Relaxed crystal structures

ZrSi3 (P4/mmm), relaxed in r2SCAN:
{"group": "P4/mmm", "cell": {"a": 3.442, "c": 5.426}, "sites": [["Zr", "1a", 0, 0, 0], ["Si", "1b", 0, 0, 0.5], ["Si", "2h", 0.5, 0.5, 0.2761]]}

ZrSi3 (Cmcm), relaxed in r2SCAN:
{"group": "Cmcm", "cell": {"a": 3.593, "b": 21.617, "c": 3.701}, "sites": [["Zr", "4c", 0, 0.849, 0.25], ["Si", "4c", 0, 0.0339, 0.25], ["Si", "4c", 0, 0.6035, 0.25], ["Si", "4c", 0, 0.2488, 0.25]]}

ZrSi3 (Cmcm), relaxed in r2SCAN:
{"group": "Cmcm", "cell": {"a": 3.716, "b": 39.626, "c": 3.681}, "sites": [["Si", "4c", 0, 0.0219, 0.25], ["Si", "4c", 0, 0.5627, 0.25], ["Si", "4c", 0, 0.9347, 0.25], ["Zr", "4c", 0, 0.3832, 0.25], ["Si", "4c", 0, 0.1372, 0.25], ["Si", "4c", 0, 0.824, 0.25], ["Zr", "4c", 0, 0.6961, 0.25], ["Si", "4c", 0, 0.2499, 0.25]]}

ZrSi3 (Cmcm), no spin, relaxed in r2SCAN:
{"group": "Cmcm", "cell": {"a": 3.622, "b": 41.033, "c": 3.654}, "sites": [["Si", "4c", 0, 0.0196, 0.25], ["Si", "4c", 0, 0.5626, 0.25], ["Si", "4c", 0, 0.9333, 0.25], ["Zr", "4c", 0, 0.1197, 0.25], ["Si", "4c", 0, 0.3605, 0.25], ["Si", "4c", 0, 0.6766, 0.25], ["Zr", "4c", 0, 0.8027, 0.25], ["Si", "4c", 0, 0.2499, 0.25]]}

ZrSi3 (Pmma), relaxed in r2SCAN:
{"group": "Pmma", "cell": {"a": 3.688, "b": 3.724, "c": 102.361}, "sites": [["Si", "2e", 0.25, 0, 0.0069], ["Si", "2f", 0.25, 0.5, 0.0205], ["Si", "2f", 0.75, 0.5, 0.0342], ["Si", "2e", 0.75, 0, 0.0478], ["Si", "2e", 0.25, 0, 0.0615], ["Si", "2f", 0.25, 0.5, 0.0751], ["Si", "2f", 0.75, 0.5, 0.0888], ["Si", "2e", 0.75, 0, 0.1025], ["Si", "2e", 0.25, 0, 0.1162], ["Si", "2f", 0.25, 0.5, 0.13], ["Si", "2f", 0.75, 0.5, 0.1446], ["Zr", "2e", 0.25, 0, 0.1544], ["Si", "2e", 0.75, 0, 0.1751], ["Si", "2f", 0.25, 0.5, 0.1748], ["Zr", "2f", 0.75, 0.5, 0.196], ["Si", "2e", 0.25, 0, 0.2035], ["Si", "2e", 0.75, 0, 0.2186], ["Zr", "2f", 0.25, 0.5, 0.2264], ["Si", "2e", 0.25, 0, 0.2472], ["Si", "2f", 0.75, 0.5, 0.2473], ["Zr", "2e", 0.75, 0, 0.2682], ["Si", "2f", 0.25, 0.5, 0.2759], ["Si", "2f", 0.75, 0.5, 0.2909], ["Zr", "2e", 0.25, 0, 0.2986], ["Si", "2e", 0.75, 0, 0.3195], ["Si", "2f", 0.25, 0.5, 0.3195], ["Zr", "2f", 0.75, 0.5, 0.3404], ["Si", "2e", 0.25, 0, 0.3481], ["Si", "2e", 0.75, 0, 0.3631], ["Zr", "2f", 0.25, 0.5, 0.3708], ["Si", "2e", 0.25, 0, 0.3917], ["Si", "2f", 0.75, 0.5, 0.3917], ["Zr", "2e", 0.75, 0, 0.4126], ["Si", "2f", 0.25, 0.5, 0.4203], ["Si", "2f", 0.75, 0.5, 0.4353], ["Zr", "2e", 0.25, 0, 0.443], ["Si", "2e", 0.75, 0, 0.4639], ["Si", "2f", 0.25, 0.5, 0.4639], ["Zr", "2f", 0.75, 0.5, 0.4848], ["Si", "2e", 0.25, 0, 0.4925]]}

ZrSi3 (Cmcm), relaxed in r2SCAN:
{"group": "Cmcm", "cell": {"a": 3.72, "b": 202.562, "c": 3.694}, "sites": [["Si", "4c", 0, 0.0035, 0.25], ["Si", "4c", 0.5, 0.0103, 0.25], ["Si", "4c", 0.5, 0.0173, 0.75], ["Si", "4c", 0, 0.0241, 0.75], ["Si", "4c", 0, 0.0311, 0.25], ["Si", "4c", 0.5, 0.0379, 0.25], ["Si", "4c", 0.5, 0.0449, 0.75], ["Si", "4c", 0, 0.0518, 0.75], ["Si", "4c", 0, 0.0592, 0.25], ["Si", "4c", 0.5, 0.0672, 0.25], ["Si", "4c", 0, 0.0682, 0.75], ["Zr", "4c", 0.5, 0.078, 0.75], ["Si", "4c", 0, 0.0821, 0.25], ["Si", "4c", 0, 0.0897, 0.75], ["Zr", "4c", 0.5, 0.0937, 0.25], ["Si", "4c", 0, 0.1041, 0.25], ["Si", "4c", 0.5, 0.1042, 0.75], ["Zr", "4c", 0, 0.1147, 0.75], ["Si", "4c", 0.5, 0.1186, 0.25], ["Si", "4c", 0.5, 0.1262, 0.75], ["Zr", "4c", 0, 0.1301, 0.25], ["Si", "4c", 0.5, 0.1406, 0.25], ["Si", "4c", 0, 0.1406, 0.75], ["Zr", "4c", 0.5, 0.1512, 0.75], ["Si", "4c", 0, 0.1551, 0.25], ["Si", "4c", 0, 0.1627, 0.75], ["Zr", "4c", 0.5, 0.1666, 0.25], ["Si", "4c", 0, 0.1771, 0.25], ["Si", "4c", 0.5, 0.1771, 0.75], ["Zr", "4c", 0, 0.1876, 0.75], ["Si", "4c", 0.5, 0.1915, 0.25], ["Si", "4c", 0.5, 0.1991, 0.75], ["Zr", "4c", 0, 0.203, 0.25], ["Si", "4c", 0.5, 0.2135, 0.25], ["Si", "4c", 0, 0.2136, 0.75], ["Zr", "4c", 0.5, 0.2241, 0.75], ["Si", "4c", 0, 0.228, 0.25], ["Si", "4c", 0, 0.2356, 0.75], ["Zr", "4c", 0.5, 0.2395, 0.25], ["Si", "4c", 0, 0.25, 0.25]]}

ZrSi3 (I4/mmm), relaxed in r2SCAN:
{"group": "I4/mmm", "cell": {"a": 7.106, "c": 9.967}, "sites": [["Zr", "4e", 0, 0, 0.175], ["Zr", "4d", 0, 0.5, 0.25], ["Si", "8i", 0.3233, 0, 0], ["Si", "16m", 0.304, 0.304, 0.1274]]}

ZrSi3 (Pmma), relaxed in r2SCAN:
{"group": "Pmma", "cell": {"a": 3.702, "b": 3.673, "c": 10.517}, "sites": [["Si", "2e", 0.25, 0, 0.068], ["Zr", "2f", 0.75, 0.5, 0.149], ["Si", "2e", 0.25, 0, 0.2939], ["Si", "2f", 0.25, 0.5, 0.4295]]}

ZrSi3 (Pmma), relaxed in r2SCAN:
{"group": "Pmma", "cell": {"a": 3.687, "b": 3.714, "c": 61.701}, "sites": [["Zr", "2e", 0.25, 0, 0.0253], ["Zr", "2e", 0.25, 0, 0.3341], ["Zr", "2e", 0.25, 0, 0.7855], ["Zr", "2f", 0.25, 0.5, 0.1452], ["Zr", "2f", 0.25, 0.5, 0.735], ["Zr", "2f", 0.25, 0.5, 0.9054], ["Si", "2e", 0.25, 0, 0.1075], ["Si", "2e", 0.25, 0, 0.1798], ["Si", "2e", 0.25, 0, 0.2524], ["Si", "2e", 0.25, 0, 0.3978], ["Si", "2e", 0.25, 0, 0.4886], ["Si", "2e", 0.25, 0, 0.5795], ["Si", "2e", 0.25, 0, 0.7001], ["Si", "2e", 0.25, 0, 0.8676], ["Si", "2e", 0.25, 0, 0.94], ["Si", "2f", 0.25, 0.5, 0.0599], ["Si", "2f", 0.25, 0.5, 0.2276], ["Si", "2f", 0.25, 0.5, 0.3002], ["Si", "2f", 0.25, 0.5, 0.3749], ["Si", "2f", 0.25, 0.5, 0.466], ["Si", "2f", 0.25, 0.5, 0.5568], ["Si", "2f", 0.25, 0.5, 0.6493], ["Si", "2f", 0.25, 0.5, 0.8201], ["Si", "2f", 0.25, 0.5, 0.9876]]}

ZrSi3 (Pmma), no spin, relaxed in r2SCAN:
{"group": "Pmma", "cell": {"a": 3.793, "b": 3.809, "c": 104.344}, "sites": [["Si", "2f", 0.75, 0.5, 0.0074], ["Zr", "2e", 0.25, 0, 0.0137], ["Zr", "2f", 0.75, 0.5, 0.0338], ["Si", "2e", 0.25, 0, 0.04], ["Si", "2e", 0.75, 0, 0.0549], ["Zr", "2f", 0.25, 0.5, 0.0612], ["Zr", "2e", 0.75, 0, 0.0812], ["Si", "2f", 0.25, 0.5, 0.0875], ["Si", "2f", 0.75, 0.5, 0.1024], ["Zr", "2e", 0.25, 0, 0.1086], ["Zr", "2f", 0.75, 0.5, 0.1287], ["Si", "2e", 0.25, 0, 0.135], ["Si", "2e", 0.75, 0, 0.1498], ["Zr", "2f", 0.25, 0.5, 0.1561], ["Zr", "2e", 0.75, 0, 0.1762], ["Si", "2f", 0.25, 0.5, 0.1824], ["Si", "2f", 0.75, 0.5, 0.1972], ["Zr", "2e", 0.25, 0, 0.2036], ["Zr", "2f", 0.75, 0.5, 0.2232], ["Si", "2e", 0.25, 0, 0.2297], ["Si", "2e", 0.75, 0, 0.2439], ["Si", "2f", 0.75, 0.5, 0.2567], ["Si", "2f", 0.25, 0.5, 0.2697], ["Si", "2e", 0.25, 0, 0.2828], ["Si", "2e", 0.75, 0, 0.296], ["Si", "2f", 0.75, 0.5, 0.3091], ["Si", "2f", 0.25, 0.5, 0.3223], ["Si", "2e", 0.25, 0, 0.3354], ["Si", "2e", 0.75, 0, 0.3486], ["Si", "2f", 0.75, 0.5, 0.3618], ["Si", "2f", 0.25, 0.5, 0.375], ["Si", "2e", 0.25, 0, 0.3881], ["Si", "2e", 0.75, 0, 0.4013], ["Si", "2f", 0.75, 0.5, 0.4144], ["Si", "2f", 0.25, 0.5, 0.4276], ["Si", "2e", 0.25, 0, 0.4408], ["Si", "2e", 0.75, 0, 0.4539], ["Si", "2f", 0.75, 0.5, 0.4671], ["Si", "2f", 0.25, 0.5, 0.4803], ["Si", "2e", 0.25, 0, 0.4934]]}
